Relaxed point defects in Sr3Al2O6 (I4/mmm)

Each is one defect in a periodic cell, named by the atoms that it adds and removes. Nearby atoms may have rearranged, and its site needn't be the most stable one. Unless it was free, the lattice is the bulk crystal's, which may come from another functional.

O in place of one Sr atom (Al18O55Sr26, charge -4), relaxed in r2SCAN:
99
Lattice="11.2493 0 0 0 11.2493 0 5.6246 5.6246 10.087" pbc="T T T"
O 7.49 1.862 1.691
O 5.625 3.746 1.73
O 9.341 3.75 1.73
O 3.748 5.623 1.728
O 7.479 5.615 1.72
O 11.213 5.638 1.717
O 1.863 7.488 1.69
O 5.618 7.478 1.721
O 9.338 7.481 1.717
O 3.752 9.338 1.731
O 7.484 9.335 1.717
O 5.641 11.211 1.716
Al 1.786 1.784 1.816
O 3.832 1.848 1.811
O 1.849 3.83 1.811
O 11.153 1.889 1.907
O 11.213 9.297 1.895
O 1.89 11.151 1.907
O 9.299 11.212 1.895
Al 5.635 1.842 2.09
Al 9.361 1.825 2.127
Al 1.843 5.633 2.091
Al 5.604 5.602 2.095
Al 9.365 5.61 2.084
Al 1.826 9.359 2.126
Al 5.612 9.363 2.084
Al 9.374 9.373 2.139
Sr 3.681 3.683 3.617
Sr 11.266 3.703 3.646
Sr 3.707 11.264 3.643
Sr 11.259 11.258 3.602
Sr 7.492 3.734 3.681
Sr 3.734 7.486 3.68
Sr 7.48 7.477 3.714
Sr 11.225 7.481 3.702
Sr 7.482 11.223 3.701
O 13.12 13.117 3.823
O 5.62 5.617 3.893
O 9.345 5.625 3.886
O 13.1 5.679 3.891
O 5.627 9.342 3.886
O 9.29 9.288 3.943
O 13.147 9.27 3.93
O 5.68 13.101 3.89
O 9.271 13.145 3.93
O 7.521 3.643 6.149
O 3.671 3.664 6.137
O 3.648 7.521 6.149
O 11.253 3.721 6.193
O 11.306 7.473 6.188
O 11.248 11.244 6.186
O 3.718 11.251 6.192
O 7.48 11.302 6.187
O 7.494 7.494 6.257
Sr 9.328 5.639 6.434
Sr 13.112 5.597 6.376
Sr 5.641 9.332 6.436
Sr 13.113 9.355 6.398
Sr 5.602 13.102 6.378
Sr 9.362 13.113 6.397
Sr 13.104 13.107 6.363
Sr 5.635 5.633 6.475
Sr 9.311 9.306 6.463
Al 15 14.998 7.942
Al 11.26 7.468 7.988
Al 14.986 7.45 7.952
Al 11.23 11.228 7.984
Al 14.992 11.236 7.994
Al 7.47 11.258 7.988
Al 7.452 14.984 7.953
Al 11.239 14.988 7.995
O 7.516 5.527 8.169
O 14.925 5.588 8.187
O 5.529 7.515 8.169
O 5.59 14.921 8.185
Al 7.411 7.408 8.262
O 9.457 7.473 8.269
O 14.965 9.377 8.348
O 7.477 9.455 8.27
O 9.379 14.964 8.347
O 11.267 5.588 8.361
O 13.115 7.486 8.389
O 11.251 9.372 8.35
O 9.374 11.249 8.35
O 13.106 11.241 8.358
O 5.59 11.265 8.363
O 7.49 13.113 8.389
O 11.244 13.103 8.359
O 14.963 13.107 8.362
O 13.109 14.961 8.363
Sr 9.199 5.661 10.083
O 7.506 7.503 10.082
Sr 5.663 9.199 10.082
Sr 9.269 9.265 10.083
Sr 13.114 9.362 10.083
Sr 9.365 13.115 10.083
Sr 13.113 13.111 10.083
Sr 16.841 13.206 10.083
Sr 13.208 16.838 10.084

O in place of one Al atom (Al17O55Sr27, charge -5), loosely relaxed in r2SCAN:
99
Lattice="11.2493 0 0 0 11.2493 0 5.6246 5.6246 10.087" pbc="T T T"
O 5.632 1.848 0.001
Sr 3.744 7.533 0
O 11.256 1.898 1.662
O 9.397 3.791 1.66
O 7.52 5.671 1.717
O 11.215 5.666 1.704
O 5.655 7.544 1.735
O 9.394 7.534 1.654
O 3.769 9.404 1.713
O 7.53 9.398 1.692
O 11.253 9.405 1.663
O 1.878 11.268 1.679
O 9.394 11.27 1.68
O 3.693 1.884 1.819
Al 5.652 1.893 1.835
O 7.6 1.898 1.791
O 1.88 3.714 1.766
O 5.652 3.842 1.811
Al 1.93 5.652 1.79
O 3.847 5.674 1.789
O 1.885 7.612 1.757
O 5.655 11.188 1.819
Al 9.379 5.656 2.038
Al 9.382 9.392 2.034
Al 1.874 1.891 2.107
Al 9.405 1.927 2.058
Al 5.663 5.67 2.112
Al 1.891 9.424 2.083
Al 5.655 9.385 2.094
Sr 3.759 3.774 3.617
Sr 7.502 3.756 3.611
Sr 11.304 3.816 3.633
Sr 7.537 7.529 3.645
Sr 11.304 7.507 3.645
Sr 7.519 11.31 3.641
Sr 11.24 11.274 3.614
O 13.13 5.668 3.747
Sr 3.726 7.51 3.65
Sr 3.78 11.308 3.656
O 9.388 5.67 3.842
O 9.381 9.373 3.83
O 5.667 13.133 3.789
O 5.695 5.708 3.902
O 5.669 9.367 3.895
O 13.123 9.443 3.877
O 13.073 13.111 3.903
O 9.429 13.186 3.855
O 11.136 11.322 5.936
O 3.828 3.832 6.117
O 7.484 3.798 6.098
O 11.244 3.782 6.133
O 3.854 7.473 6.115
O 7.459 7.501 6.099
O 3.768 11.298 6.133
O 11.238 7.473 6.208
Sr 5.65 5.652 6.349
O 7.605 11.293 6.323
Sr 5.636 13.174 6.328
Sr 9.394 5.693 6.369
Sr 13.114 5.703 6.366
Sr 5.643 9.392 6.355
Sr 9.504 9.432 6.401
Sr 9.485 13.109 6.378
Sr 12.893 9.552 6.542
Sr 12.932 12.99 6.519
Al 7.505 7.523 7.895
Al 15.03 7.544 7.906
Al 15.033 11.274 7.936
Al 7.526 15.046 7.897
Al 15.011 15.035 7.91
Al 11.232 15.079 7.946
O 11.263 5.6 8.24
Al 11.216 7.522 8.216
O 13.219 7.523 8.218
O 7.568 9.401 8.186
Al 7.303 11.28 8.172
O 7.592 13.17 8.197
O 7.449 5.651 8.274
O 15.062 5.658 8.323
O 9.269 7.453 8.256
O 5.676 7.552 8.325
O 11.122 9.355 8.258
O 15.08 9.354 8.252
O 5.535 11.297 8.272
O 15.056 13.227 8.269
O 5.678 15.003 8.309
O 9.315 15.12 8.289
O 13.178 15.071 8.259
O 13.378 11.277 8.467
O 11.176 13.383 8.468
Sr 5.644 5.649 10.018
Sr 13.079 5.727 10.041
Sr 13.011 9.385 9.978
O 7.672 11.279 9.959
Sr 5.701 13.127 10.05
Sr 13.094 13.128 9.974
Sr 9.447 5.716 10.061
Sr 9.438 9.332 10.083
Sr 5.703 9.445 10.052

O in place of one Al atom (Al17O55Sr27, charge -4, atomic moments summing to 0.9 μB), loosely relaxed in r2SCAN:
99
Lattice="11.2493 0 0 0 11.2493 0 5.6246 5.6246 10.087" pbc="T T T"
Sr 3.79 3.722 0.04
Sr 3.743 7.535 0.007
O 11.254 1.899 1.666
O 9.394 3.791 1.659
O 7.518 5.669 1.71
O 11.214 5.665 1.707
O 5.654 7.547 1.736
O 9.391 7.534 1.652
O 3.77 9.408 1.715
O 7.529 9.4 1.686
O 11.253 9.406 1.668
O 1.878 11.268 1.68
O 9.394 11.269 1.68
O 3.693 1.887 1.818
Al 5.654 1.897 1.839
O 7.6 1.901 1.784
O 1.879 3.713 1.77
O 5.652 3.841 1.811
Al 1.927 5.655 1.796
O 3.847 5.673 1.786
O 1.887 7.613 1.761
O 5.656 11.195 1.808
Al 9.378 5.658 2.038
Al 9.381 9.39 2.035
Al 1.871 1.888 2.112
Al 9.405 1.927 2.06
Al 5.662 5.671 2.113
Al 1.892 9.425 2.085
Al 5.655 9.389 2.094
Sr 3.757 3.779 3.625
Sr 7.501 3.753 3.617
Sr 11.303 3.815 3.632
Sr 3.732 7.509 3.646
Sr 7.537 7.529 3.644
Sr 11.296 7.504 3.637
Sr 7.516 11.315 3.635
Sr 11.244 11.272 3.613
O 13.129 5.67 3.748
Sr 3.778 11.307 3.653
O 9.386 5.668 3.841
O 9.378 9.378 3.83
O 5.663 13.132 3.788
O 5.696 5.706 3.902
O 5.672 9.377 3.893
O 13.121 9.439 3.881
O 13.071 13.109 3.906
O 9.431 13.178 3.858
O 11.145 11.288 5.954
O 3.826 3.828 6.121
O 7.486 3.81 6.103
O 11.246 3.779 6.132
O 3.84 7.482 6.115
O 7.465 7.502 6.102
O 3.765 11.291 6.132
O 11.254 7.479 6.217
Sr 5.644 5.656 6.333
Sr 9.404 5.69 6.345
Sr 13.122 5.689 6.347
Sr 5.642 9.392 6.341
O 7.612 11.288 6.329
Sr 5.641 13.177 6.316
Sr 9.486 9.428 6.368
Sr 9.484 13.103 6.379
Sr 12.928 9.525 6.485
Sr 12.935 12.991 6.499
Al 7.495 7.543 7.891
Al 15.026 7.54 7.904
Al 15.039 11.257 7.928
Al 7.532 15.038 7.895
Al 15.004 15.046 7.909
Al 11.237 15.076 7.943
O 11.268 5.596 8.241
Al 11.248 7.491 8.202
O 13.212 7.534 8.214
O 7.573 9.394 8.195
Al 7.303 11.281 8.174
O 7.586 13.179 8.201
O 7.469 5.666 8.286
O 15.055 5.661 8.322
O 5.669 7.549 8.32
O 9.282 7.464 8.252
O 11.089 9.352 8.264
O 15.067 9.356 8.258
O 5.535 11.293 8.269
O 15.057 13.223 8.274
O 5.677 15.022 8.311
O 9.317 15.13 8.287
O 13.178 15.064 8.259
O 13.371 11.279 8.454
O 11.172 13.38 8.463
Sr 5.638 5.656 10.041
Sr 13.022 9.377 10.012
O 7.67 11.279 9.959
Sr 13.085 13.135 9.993
Sr 9.455 5.713 10.083
Sr 13.084 5.722 10.05
O 11.257 7.488 10.075
Sr 5.703 9.446 10.065
Sr 5.706 13.124 10.064
